Relaxed structures: amorphous SiO2/HfO2 with an oxide layer of 75% Dy and 25% Te

Each slab has the added oxide between SiO2 below and HfO2 above. Learned potentials melted, quenched and relaxed it. DFT then relaxed only its middle, for up to 12 steps.

A slab (Dy6Hf24O109Si24Te2), relaxed in r2SCAN:
165
Lattice="10.5 0 0 0 10.5 0 0 0 29" pbc="T T F"
O 8.543 4.627 5.027
O 10.306 6.548 5.049
O 1.223 1.496 5.059
O 0.797 4.043 5.051
O 3.434 2.932 5.343
O 5.775 4.204 5.288
O 0.224 9.252 5.387
Si 10.056 5 5.532
Si 1.808 2.898 5.667
Si 1.114 0.074 5.84
Si 7.151 4.893 5.851
O 6.842 6.506 5.883
O 2.092 7.518 5.88
Si 0.482 7.724 5.932
O 2.669 10.062 5.893
Si 4.738 3.371 6.245
O 4.549 8.046 6.189
Si 3.081 8.616 6.527
Si 5.918 7.465 6.821
O 5.706 2.26 7.016
O 0.391 0.531 7.208
O 10.038 4.964 7.163
O 1.788 3.089 7.305
O 7.397 4.171 7.298
O 6.677 8.809 7.302
O 8.363 1.619 7.393
O 4.088 4.281 7.442
O 0.072 7.45 7.507
Si 7.131 2.637 7.783
Si 9.507 0.617 8.015
O 5.611 6.534 8.113
O 2.691 8.867 8.093
O 8.942 9.605 8.12
Si 2.647 4.184 8.177
O 1.87 5.605 8.167
Si 0.286 5.98 8.188
Si 7.537 9.067 8.648
O 7.005 2.621 9.383
O 10.017 1.085 9.499
Si 6.456 6.506 9.534
O 7.557 7.71 9.491
O 6.682 10.134 9.537
O 10.082 5.942 9.616
O 2.829 3.677 9.701
Si 2.655 8.971 9.678
O 7.448 5.309 9.988
O 4.032 9.697 10.094
O 1.301 9.68 10.184
O 2.713 7.496 10.325
O 5.305 6.759 10.633
Si 5.438 10.3 10.562
Si 0.279 0.303 10.741
O 5.157 1.366 10.725
Si 8.96 5.4 10.666
Si 6.172 2.621 10.758
O 5.173 3.882 10.93
Si 3.562 3.938 11.118
O 9.398 4.012 11.262
Si 3.828 6.85 11.289
O 1.21 1.417 11.54
O 3.243 5.412 11.687
O 9.632 0.052 11.814
O 8.895 6.626 11.811
O 5.822 9.675 12.004
O 7.106 2.475 12.065
O 3.1 2.919 12.26
Dy 9.329 2.202 12.352
O 4.009 7.774 12.598
Si 1.892 2.068 12.88
Si 5.324 8.601 13.097
O 6.531 7.556 13.387
O 0.655 2.911 13.541
Te 8.311 6.819 13.599
O 7.668 5.13 13.755
Dy 6.728 3.222 14.099
O 2.343 1.159 14.152
O 4.782 9.296 14.446
O 8.705 2.282 14.584
O 4.558 3.095 14.585
O 4.262 5.773 15.042
Te 1.41 5.585 15.082
O 10.154 6.062 15.227
Dy 4.223 0.752 15.298
O 6.328 1.308 15.438
Dy 0.373 2.059 15.574
Si 4.643 4.338 15.619
Dy 4.172 7.723 16.066
O 1.447 4.039 16.239
O 6.19 4.363 16.212
O 9.514 0.319 16.294
Hf 7.971 1.58 16.447
O 2.977 9.73 16.497
O 2.232 6.518 16.567
O 9.491 3.036 16.975
O 3.934 3.861 17.018
O 5.835 8.713 16.978
O 7.147 2.714 18.003
O 0.902 0.907 18.128
Hf 2.448 4.86 18.087
O 4.467 6.131 18.104
O 4.354 0.847 18.218
O 0.421 5.866 18.229
Dy 9.706 9.848 18.233
O 7.609 0.256 18.274
Hf 5.807 4.328 18.314
Hf 2.534 10.137 18.339
Hf 9.545 4.37 18.398
O 7.686 5.37 18.414
Hf 5.79 9.74 18.558
O 1.131 8.781 18.914
O 1.078 3.587 18.982
O 3.891 8.867 19.163
O 9.149 7.994 19.251
O 3.736 3.765 19.364
Hf 7.601 1.77 19.784
Hf 0.501 7.077 19.763
Hf 4.384 7.059 19.846
O 6.249 8.178 19.762
Hf 0.576 1.893 19.869
Hf 4.317 1.991 19.937
O 9.255 2.995 19.854
Hf 7.705 6.773 19.871
O 2.442 6.191 20.044
O 6.039 3.069 20.071
O 9.509 0.504 20.235
O 2.458 0.879 20.271
O 5.899 5.705 20.332
O 5.933 0.521 20.365
O 9.471 5.724 20.402
O 0.694 1.719 21.984
O 4.2 1.715 21.979
O 7.705 1.716 21.979
O 0.703 6.971 21.993
O 4.209 6.97 21.984
O 7.704 6.968 21.988
O 0.701 4.445 22.182
O 4.204 4.442 22.17
O 7.703 4.441 22.179
O 0.699 9.691 22.185
O 4.2 9.69 22.178
O 7.703 9.688 22.18
Hf 2.45 0.307 22.467
Hf 5.952 0.304 22.461
Hf 9.45 0.308 22.468
Hf 2.454 5.561 22.468
Hf 5.954 5.559 22.467
Hf 9.451 5.56 22.474
Hf 0.7 2.972 23.569
Hf 4.202 2.972 23.561
Hf 7.7 2.968 23.565
Hf 0.701 8.224 23.578
Hf 4.202 8.221 23.571
Hf 7.701 8.22 23.575
O 2.449 1.68 23.935
O 5.952 1.676 23.93
O 9.447 1.677 23.942
O 2.46 6.929 23.943
O 5.953 6.926 23.944
O 2.455 4.121 23.99
O 5.949 4.118 23.991
O 9.449 4.119 23.998
O 9.45 6.928 23.95
O 2.451 9.372 23.998
O 5.951 9.37 23.994
O 9.449 9.371 24.003

A slab (Dy6Hf24O109Si24Te2), relaxed in r2SCAN:
165
Lattice="10.5 0 0 0 10.5 0 0 0 29" pbc="T T F"
O 5.078 5.465 5.105
O 4.267 8.167 5.051
O 4.216 2.88 5.179
O 3.462 0.288 5.294
O 9.48 2.924 5.491
O 6.843 3.628 5.544
O 1.594 2.156 5.573
Si 5.203 6.975 5.73
O 1.657 8.867 5.69
Si 5.261 3.991 5.805
O 6.788 7.422 5.833
Si 3.259 9.254 5.801
O 10.28 0.239 5.926
Si 3.172 1.799 5.85
O 8.656 5.58 6.014
Si 0.085 1.847 6.122
Si 8.335 3.964 6.118
O 9.494 8.159 6.062
Si 0.212 9.227 6.414
Si 8.275 7.118 6.494
O 4.516 6.729 7.17
O 4.916 3.97 7.417
O 3.715 9.208 7.372
O 3.427 1.845 7.461
O 0.013 2.103 7.724
O 8.313 3.641 7.699
O 0.502 9.185 8.032
O 8.092 7.309 8.115
Si 3.869 7.798 8.17
Si 4.4 2.756 8.39
Si 9.313 2.744 8.592
O 2.362 7.375 8.598
O 5.733 1.923 8.785
Si 0.99 8.115 9.138
O 8.337 1.56 9.156
O 10.327 6.997 9.437
O 4.922 7.781 9.422
O 3.416 3.416 9.478
Si 8.692 7.123 9.615
Si 6.93 1.858 9.925
O 10.112 3.306 9.915
O 7.976 5.84 10.332
O 3.397 5.995 10.451
O 1.202 9.019 10.456
O 7.249 3.343 10.617
O 8.399 8.405 10.571
Si 3.173 4.432 10.69
Si 4.292 7.266 10.822
O 6.45 0.778 10.974
O 1.631 4.398 11.156
O 3.589 8.633 11.294
Si 0.199 3.686 11.367
Si 7.828 4.625 11.42
O 4.393 3.98 11.664
Si 2.179 9.379 11.689
O 2.7 0.355 11.946
O 9.435 4.543 11.998
O 5.12 6.816 12.14
Si 8.217 8.655 12.165
Dy 4.867 0.235 12.282
O 6.582 8.834 12.506
O 0.546 2.733 12.67
O 7.079 4.73 12.848
O 8.883 9.895 12.923
O 1.58 8.54 12.952
O 8.642 7.376 13.087
O 5.481 2.107 13.274
Si 5.519 7.885 13.311
Te 4.889 3.824 13.469
O 3.07 3.153 13.747
O 4.495 9.058 13.785
Si 1.471 3.26 13.956
Te 8.338 1.967 14.196
Dy 9.341 5.601 14.216
O 1.092 4.817 14.29
Si 1.632 8.32 14.539
O 5.714 7.035 14.677
O 0.293 7.454 14.934
Dy 8.866 8.906 14.935
O 9.432 0.765 15.141
O 8.841 3.507 15.128
O 1.126 2.342 15.228
O 2.763 7.272 15.162
O 1.904 9.749 15.274
O 6.894 1.779 15.458
O 6.873 9.606 15.552
O 8.225 6.807 15.816
Dy 4.361 8.678 15.982
Hf 1.55 5.877 16.142
Hf 0.773 0.695 16.235
Si 6.543 0.449 16.342
O 10.179 5.274 16.449
Hf 6.351 6.095 16.371
O 4.952 4.581 16.495
O 4.944 0.267 16.671
O 10.16 9.479 16.745
O 5.505 7.434 17.471
O 1.112 7.136 17.623
O 7.381 0.726 17.743
O 2.211 1.392 17.744
Dy 9.35 3.607 17.681
O 2.221 4.681 17.671
O 7.581 5.052 17.696
Hf 9.494 6.935 17.716
O 10.113 1.432 17.828
O 8.018 8.43 17.934
O 3.064 9.037 17.881
Hf 4.056 3.885 18.122
Hf 3.802 0.292 18.433
Hf 9.24 9.996 18.483
O 4.991 2.176 18.637
O 9.891 5.45 18.997
O 10.098 8.176 19.218
O 5.038 5.093 19.253
Dy 6.446 8.401 19.372
Hf 1.563 8.52 19.37
Hf 1.14 1.616 19.525
Hf 6.603 1.337 19.59
O 0.1 3.266 19.551
Hf 1.274 4.986 19.579
Hf 6.928 4.979 19.614
O 5.337 10.273 19.61
O 0.295 10.341 19.712
O 7.702 3.124 19.866
O 2.652 3.342 19.933
O 2.321 6.75 20.049
O 7.662 6.717 20.074
O 7.901 10.293 20.062
O 2.678 10.392 20.064
O 1.382 1.506 21.69
O 6.632 1.504 21.69
O 1.382 5.004 21.692
O 6.63 5.006 21.692
O 1.382 8.506 21.689
O 6.633 8.501 21.689
O 3.91 1.506 21.891
O 9.162 1.502 21.89
O 3.91 5.008 21.89
O 9.16 5 21.891
O 3.911 8.506 21.888
O 9.161 8.503 21.887
Hf 2.8 3.256 22.174
Hf 8.049 3.251 22.176
Hf 2.799 6.757 22.175
Hf 8.05 6.752 22.174
Hf 2.799 10.255 22.175
Hf 8.05 10.254 22.174
Hf 0.138 1.501 23.277
Hf 5.385 1.504 23.277
Hf 0.136 5 23.277
Hf 5.385 5.005 23.278
Hf 0.135 8.502 23.276
Hf 5.387 8.504 23.276
O 1.433 3.253 23.648
O 6.68 3.253 23.646
O 1.434 6.755 23.648
O 6.684 6.757 23.649
O 1.433 10.253 23.648
O 6.682 10.256 23.646
O 4.239 3.258 23.703
O 9.492 3.251 23.702
O 4.242 6.758 23.702
O 9.493 6.752 23.699
O 4.242 10.254 23.701
O 9.492 10.252 23.701

A slab (Dy6Hf24O109Si24Te2), relaxed in r2SCAN:
165
Lattice="10.5 0 0 0 10.5 0 0 0 30" pbc="T T F"
O 6.141 0.869 5.445
O 5.346 5.989 5.623
O 4.824 8.987 5.566
O 8.602 1.873 5.732
O 6.362 3.542 5.671
O 3.577 0.885 6.065
Si 7.016 2.098 6.072
Si 4.957 0.007 6.173
O 0.947 1.643 6.206
O 10.083 3.88 6.195
Si 5.143 7.518 6.233
O 1.465 5.712 6.299
O 9.335 6.486 6.256
Si 9.977 2.309 6.54
Si 5.979 4.816 6.601
O 6.708 7.78 6.713
Si 10.425 5.354 6.751
Si 2.174 0.802 6.886
O 1.809 9.721 6.857
Si 7.979 6.825 7.131
O 3.753 7.246 7.096
O 7.331 5.355 7.32
Si 2.366 6.455 7.45
O 6.782 2.084 7.684
O 5.356 10.391 7.77
O 5.014 4.557 7.882
O 1.222 7.476 7.995
O 9.706 1.882 8.087
Si 1.21 9.049 8.205
O 10.347 5.186 8.366
Si 6.513 0.741 8.541
O 2.41 1.189 8.482
O 8.545 7.534 8.451
O 10.334 9.829 8.48
O 2.702 5.34 8.577
O 7.905 10.429 8.56
Si 9.359 0.531 8.921
Si 4.13 4.897 9.198
O 2.019 9.499 9.637
Si 2.271 0.59 9.945
O 4.125 3.48 9.985
Si 9.967 4.915 9.955
O 6.102 0.935 10.056
Si 8.53 7.435 10.088
O 4.713 6.036 10.152
O 8.71 4.021 10.391
O 9.389 0.803 10.492
O 9.757 6.463 10.521
O 7.141 6.753 10.516
O 1.204 1.538 10.723
O 0.795 4.228 10.686
O 3.613 0.958 10.754
O 8.592 8.851 10.911
Si 3.981 2.482 11.226
Si 5.834 6.285 11.311
Si 1.232 2.941 11.545
Si 8.881 10.286 11.648
Si 6.01 0.671 11.653
O 5.385 2.204 12.035
O 2.771 3.083 12.121
O 7.571 0.69 12.153
Dy 7.62 3.424 12.209
O 6.068 4.948 12.236
O 5.253 10.011 12.342
O 5.301 7.3 12.41
O 0.32 2.736 12.89
O 9.853 10.105 12.89
Dy 3.694 8.808 13.139
O 2.949 6.395 13.44
O 8.935 4.508 13.465
O 0.598 7.505 13.604
O 2.418 10.348 13.779
Si 10.259 3.865 14.035
Dy 4.938 5.934 14.136
O 6.972 2.55 14.309
Te 9.401 8.108 14.253
O 0.922 4.948 14.356
Si 1.622 6.407 14.351
Dy 0.713 0.723 14.456
O 4.642 8.005 14.916
Te 5.472 1.84 15.073
O 10.187 2.856 15.293
O 10.08 9.497 15.376
O 4.745 3.624 15.452
O 2.017 6.987 15.816
O 9.438 6.989 15.762
O 4.658 5.867 16.427
O 1.536 1.171 16.601
O 6.022 1.457 16.788
O 2.514 4.168 16.788
Si 4.079 4.375 16.811
Hf 4.001 7.906 16.799
Dy 0.499 8.161 16.927
Dy 0.733 3.15 17.145
O 2.461 9.122 17.301
O 5.167 9.347 17.419
O 4.716 3.997 18.26
Hf 2.043 0.294 18.353
Hf 5.815 0.305 18.545
O 0.17 9.675 18.604
O 0.116 7.061 18.747
O 3.846 1.213 18.793
O 4.192 7 18.751
O 7.611 9.675 18.788
O 7.55 1.628 18.878
O 0.441 1.668 18.896
O 7.315 6.944 18.85
O 10.199 4.187 19.048
Hf 9.068 5.837 19.149
O 7.516 4.484 19.269
Hf 5.708 5.568 19.279
Hf 9.162 0.376 19.365
O 2.32 3.965 19.963
O 2.275 9.387 20.034
Hf 3.871 2.767 20.249
O 5.476 9.369 20.185
Hf 0.528 8.275 20.347
Hf 7.271 8.368 20.319
Hf 7.21 2.847 20.408
Hf 0.687 2.989 20.434
Hf 3.813 8.117 20.397
O 5.449 4.115 20.657
O 9.194 9.394 20.729
O 5.667 1.572 20.757
O 2.173 1.622 20.902
O 9.146 1.855 20.866
O 9.147 6.724 20.867
O 5.661 6.874 20.885
O 2.095 7.015 20.904
O 0.396 2.815 22.51
O 3.89 2.817 22.508
O 7.398 2.814 22.507
O 0.395 8.064 22.505
O 3.89 8.067 22.505
O 7.398 8.065 22.502
O 0.399 0.288 22.699
O 3.898 0.292 22.699
O 7.399 0.29 22.701
O 0.401 5.537 22.701
O 3.897 5.541 22.7
O 7.4 5.539 22.694
Hf 2.148 1.409 22.992
Hf 5.649 1.407 22.991
Hf 9.15 1.406 22.992
Hf 2.148 6.658 22.991
Hf 5.65 6.656 22.986
Hf 9.15 6.656 22.988
Hf 0.399 4.071 24.094
Hf 3.898 4.074 24.091
Hf 7.4 4.073 24.087
Hf 0.398 9.32 24.09
Hf 3.897 9.323 24.089
Hf 7.399 9.319 24.088
O 2.147 2.781 24.464
O 5.647 2.782 24.459
O 9.149 2.779 24.462
O 2.151 5.224 24.521
O 5.651 5.222 24.515
O 9.147 5.222 24.517
O 2.146 8.031 24.46
O 5.648 8.03 24.454
O 9.148 8.028 24.457
O 2.149 10.473 24.518
O 5.648 10.471 24.517
O 9.149 10.469 24.519

A slab (Dy6Hf24O109Si24Te2), relaxed in r2SCAN:
165
Lattice="10.5 0 0 0 10.5 0 0 0 29" pbc="T T F"
O 1.266 4.502 5.003
O 0.423 7.21 5.111
O 9.204 5.132 5.179
O 2.024 1.841 5.328
O 6.231 4.824 5.367
O 7.524 7.031 5.436
O 1.295 9.807 5.396
O 6.347 9.361 5.517
Si 0.225 5.643 5.567
O 9.134 9.117 5.551
O 3.734 3.728 5.711
Si 2.143 3.384 5.832
Si 7.704 5.474 5.774
Si 0.193 8.676 5.836
O 3.873 10.435 5.92
Si 7.675 8.526 5.998
Si 2.305 0.413 6.061
Si 4.957 4.532 6.396
Si 5.14 9.681 6.593
O 4.251 5.845 7.034
O 0.579 5.734 7.161
O 7.866 5.01 7.323
O 4.654 8.32 7.332
O 1.551 3.405 7.373
O 0.396 8.59 7.428
O 2.048 0.667 7.645
O 5.615 3.677 7.613
O 7.579 8.41 7.623
O 5.914 10.472 7.794
O 7.849 2.363 8.062
Si 7.139 3.821 8.142
Si 4.088 7.032 8.122
Si 1.022 4.642 8.285
O 10.224 1.248 8.445
O 2.556 7.418 8.472
Si 7.001 9.549 8.618
Si 1.189 8.236 8.776
Si 1.139 0.663 8.963
Si 8.762 1.451 9.078
O 8.198 10.462 9.113
O 10.241 4.627 9.295
O 2.257 4.933 9.329
O 4.932 6.65 9.437
O 1.29 9.645 9.561
O 7.198 4.248 9.676
O 0.212 7.269 9.653
O 6.297 9.027 9.966
O 1.526 1.66 10.145
Si 10.225 5.906 10.354
O 8.88 1.917 10.641
Si 2.277 4.955 10.967
O 8.734 6.008 10.95
Si 4.943 6.497 11.038
Si 7.548 4.914 11.079
O 3.843 1.344 11.154
O 6.414 1.862 11.367
Si 2.333 1.874 11.52
O 0.852 5.547 11.482
O 6.141 5.537 11.549
O 3.504 5.897 11.486
O 2.549 3.505 11.569
Si 6.358 9.021 11.595
Si 7.918 2.19 11.923
O 5.275 7.808 11.889
Si 5.136 1.164 12.063
O 7.953 3.8 12.175
O 7.806 9.056 12.206
O 5.459 10.149 12.378
O 1.751 1.302 12.863
O 8.174 1.404 13.324
Te 4.636 3.841 13.36
O 4.874 1.846 13.548
O 7.992 7.09 14.127
Dy 8.806 9.407 14.146
O 3.033 4.081 14.206
O 0.38 9.157 14.376
Te 6.197 7.336 14.692
Dy 1.48 0.57 14.896
O 5.616 4.304 14.867
Si 8.407 1.898 14.999
O 8.815 3.424 14.961
O 6.54 9.131 15.114
O 3.095 9.589 15.134
O 9.646 0.886 15.347
Dy 4.882 0.286 15.461
Dy 1.767 7.787 15.47
Dy 8.698 5.429 15.6
O 7.04 1.458 15.814
O 3.275 1.748 16.012
O 3.355 6.405 16.129
O 10.417 6.609 16.058
O 6.74 6.453 16.239
Dy 3.857 4.249 16.293
O 5.056 0.225 17.692
O 1.455 0.261 17.741
O 1.621 8.045 17.676
O 8.612 2.734 17.809
O 1.472 2.773 17.82
O 5.016 2.779 17.759
O 8.6 5.422 17.817
O 8.53 7.921 17.928
O 5.098 7.966 17.915
O 8.571 0.246 17.968
O 4.971 5.387 17.952
O 1.624 5.499 17.998
Hf 3.205 1.569 18.084
Hf 6.878 1.564 18.062
Hf 10.353 6.788 18.125
Hf 10.267 1.553 18.244
Hf 3.353 6.802 18.217
Hf 6.796 6.847 18.292
Hf 1.571 9.431 19.336
Hf 1.531 4.137 19.431
Hf 8.573 4.119 19.391
Hf 5.058 9.44 19.368
Hf 8.567 9.365 19.404
Hf 5.061 4.074 19.458
O 3.284 3.019 19.565
O 6.826 2.995 19.555
O 3.276 8.318 19.62
O 10.385 8.296 19.555
O 10.284 2.983 19.7
O 6.794 8.313 19.722
O 3.302 0.319 19.761
O 6.723 0.338 19.774
O 6.831 5.522 19.844
O 10.266 5.534 19.821
O 10.354 0.312 19.857
O 3.337 5.545 19.899
O 1.557 4.412 21.517
O 5.06 4.404 21.52
O 8.556 4.407 21.517
O 1.552 9.658 21.517
O 5.058 9.655 21.522
O 8.548 9.658 21.52
O 1.557 1.682 21.719
O 5.057 1.679 21.726
O 8.555 1.683 21.721
O 1.555 6.935 21.703
O 5.054 6.929 21.71
O 8.552 6.932 21.707
Hf 3.305 0.568 22.013
Hf 6.806 0.566 22.014
Hf 10.304 0.568 22.006
Hf 3.303 5.815 22.001
Hf 6.804 5.813 22.001
Hf 10.303 5.817 21.995
Hf 1.557 3.154 23.103
Hf 5.059 3.151 23.107
Hf 8.559 3.154 23.105
Hf 1.553 8.399 23.096
Hf 5.055 8.396 23.101
Hf 8.553 8.397 23.099
O 3.306 2.002 23.539
O 6.808 2 23.542
O 10.308 2.002 23.534
O 3.304 4.442 23.473
O 6.809 4.441 23.475
O 10.306 4.443 23.468
O 3.301 7.247 23.527
O 6.803 7.245 23.527
O 10.305 7.247 23.523
O 3.299 9.686 23.475
O 6.802 9.685 23.48
O 10.3 9.688 23.471

A slab (Dy6Hf24O109Si24Te2), relaxed in r2SCAN:
165
Lattice="10.5 0 0 0 10.5 0 0 0 30" pbc="T T F"
O 4.432 2.27 5.428
O 1.666 3.479 5.545
O 6.175 0.134 5.714
O 7.003 2.709 5.846
O 9.395 3.806 5.773
O 8.606 9.774 6.097
Si 5.783 1.675 6.155
Si 3.135 2.977 6.161
O 7.207 5.324 6.388
O 6.801 7.912 6.37
O 0.163 8.031 6.42
Si 0.353 3.848 6.497
Si 7.929 3.869 6.499
Si 7.053 9.508 6.54
O 0.58 0.2 6.654
O 3.737 4.37 6.726
Si 10.016 9.482 6.837
O 2.503 6.864 6.873
O 0.433 5.36 7.113
O 2.725 1.775 7.167
Si 6.63 6.561 7.275
Si 0.928 6.899 7.326
Si 3.577 5.791 7.472
O 0.365 2.667 7.643
O 5.041 6.431 7.564
Si 1.262 1.297 7.657
O 5.627 1.62 7.79
O 8.175 3.65 8.086
O 6.676 9.743 8.113
O 9.646 9.429 8.405
O 7.392 6.573 8.72
Si 6.426 0.661 8.848
O 2.892 5.455 8.904
O 0.65 7.372 8.882
O 1.536 0.612 9.085
O 7.923 1.244 9.11
Si 8.174 2.83 9.458
Si 10.194 8.456 9.558
O 3.349 9.377 9.748
O 5.465 0.155 10.041
Si 7.44 7.248 10.207
O 9.604 2.888 10.26
Si 3.71 5.878 10.283
Si 2.063 10.139 10.27
O 4.919 4.795 10.417
O 4.384 7.337 10.41
O 7.079 3.418 10.474
O 8.994 7.831 10.458
O 6.495 8.488 10.521
Si 4.877 9.033 10.488
O 0.619 9.318 10.603
O 7.124 6.036 11.243
Si 6.278 4.59 11.261
O 2.644 5.635 11.46
O 2.374 0.275 11.747
Te 10.014 1.9 11.838
O 4.596 9.395 12.098
O 0.736 3.209 12.387
O 4.479 1.727 12.479
Si 3.822 0.228 12.573
O 1.306 7.58 12.659
O 6.082 4.397 12.834
Dy 10.159 8.77 12.811
O 8.569 2.162 12.912
Si 2.322 6.378 12.852
O 9.471 4.908 13.325
O 8.646 7.457 13.46
Si 0.404 4.193 13.68
O 3.627 6.728 13.727
Dy 5.833 6.686 13.702
O 1.592 5.27 13.831
Si 4.332 1.986 14.121
O 3.794 0.319 14.241
Si 8.91 6.139 14.319
O 3.057 2.857 14.539
Dy 7.408 3.39 14.453
O 10.494 9.702 14.614
O 7.46 5.597 14.789
O 5.709 2.195 14.883
O 0.201 3.303 14.99
O 6.112 8.158 15.239
O 9.927 6.092 15.566
O 2.227 8.566 15.723
O 5.032 5.78 15.786
Dy 2.867 6.408 15.928
Si 0.892 9.514 15.936
O 1.61 0.481 16.248
Hf 1.954 2.602 16.229
O 8.255 3.455 16.57
Dy 3.694 10.101 16.589
O 1.753 4.638 16.666
Hf 10.014 4.489 16.84
Te 6.043 7.041 16.816
O 3.657 2.005 17.107
O 4.342 7.914 17.123
O 0.135 8.807 17.194
O 0.309 2.736 17.502
Dy 7.504 2.127 18.321
O 9.78 5.755 18.439
O 5.603 0.829 18.628
O 5.189 6.094 18.643
O 3.017 9.574 18.576
O 9.245 0.797 18.842
Hf 0.115 7.695 18.825
O 2.122 6.734 18.857
Hf 4.118 2.247 19.055
O 2.111 1.584 19.236
O 5.943 3.346 19.297
Hf 4.003 7.813 19.272
O 5.857 8.61 19.303
Hf 0.169 2.229 19.408
O 8.821 3.337 19.553
O 8.877 8.315 19.558
O 3.564 4.001 19.916
O 0.704 9.101 20.137
Hf 5.526 5.036 20.25
Hf 2.269 10.335 20.346
O 0.646 3.938 20.351
Hf 9.247 5.093 20.355
Hf 2.115 5.319 20.371
Hf 9.24 10.042 20.394
Hf 5.618 10.205 20.368
O 7.431 0.55 20.829
O 4.059 1.123 20.819
O 7.388 5.784 20.758
O 3.917 6.345 20.893
O 0.325 6.406 20.856
O 3.832 9.065 20.865
O 0.346 0.92 20.96
O 2.164 5.034 22.526
O 5.663 5.037 22.524
O 9.172 5.036 22.526
O 2.165 10.284 22.525
O 5.666 10.288 22.525
O 9.172 10.284 22.526
O 2.164 2.313 22.721
O 5.661 2.315 22.718
O 9.162 2.313 22.723
O 2.161 7.562 22.725
O 5.661 7.564 22.722
O 9.158 7.562 22.724
Hf 0.413 1.199 23.009
Hf 3.912 1.201 23.009
Hf 7.411 1.203 23.01
Hf 0.41 6.449 23.012
Hf 3.91 6.452 23.011
Hf 7.409 6.451 23.012
Hf 2.164 3.786 24.11
Hf 5.662 3.787 24.109
Hf 9.165 3.786 24.11
Hf 2.162 9.037 24.111
Hf 5.662 9.037 24.11
Hf 9.162 9.036 24.111
O 0.413 2.64 24.533
O 3.914 2.64 24.535
O 7.41 2.641 24.534
O 0.414 5.081 24.485
O 3.912 5.082 24.483
O 7.413 5.08 24.481
O 0.409 7.89 24.535
O 3.912 7.892 24.536
O 7.407 7.89 24.538
O 0.414 10.33 24.483
O 3.911 10.332 24.482
O 7.413 10.331 24.48
